Relaxed structures: Ni2Al3 with Au on 1 of 8 Ni sites

The cell and atoms relaxed within their starting symmetry. The learned potential PET-MAD chose the sites of any additives.

The crystal (Al12AuNi7), relaxed in r2SCAN:
{"group": "Cm", "cell": {"a": 9.83, "b": 8.104, "c": 8.568, "beta": 124.98}, "sites": [["Al", "2a", 0.1493, 0.5, 0.6605], ["Al", "2a", 0.1689, 0, 0.6686], ["Al", "2a", 0.3358, 0.5, 0.3146], ["Al", "2a", 0.3396, 0, 0.331], ["Al", "2a", 0.4954, 0.5, 0.0101], ["Al", "2a", 0.4968, 0, 0.0004], ["Al", "4b", 0.1009, 0.2631, 0.8437], ["Al", "4b", 0.2415, 0.2425, 0.4946], ["Al", "4b", 0.4094, 0.2459, 0.1686], ["Au", "2a", 0.4157, 0.5, 0.6672], ["Ni", "2a", 0.092, 0.5, 0.3318], ["Ni", "2a", 0.0921, 0, 0.3329], ["Ni", "2a", 0.4087, 0, 0.6676], ["Ni", "4b", 0.1563, 0.2506, 0.1661], ["Ni", "4b", 0.3448, 0.2494, 0.8347]]}
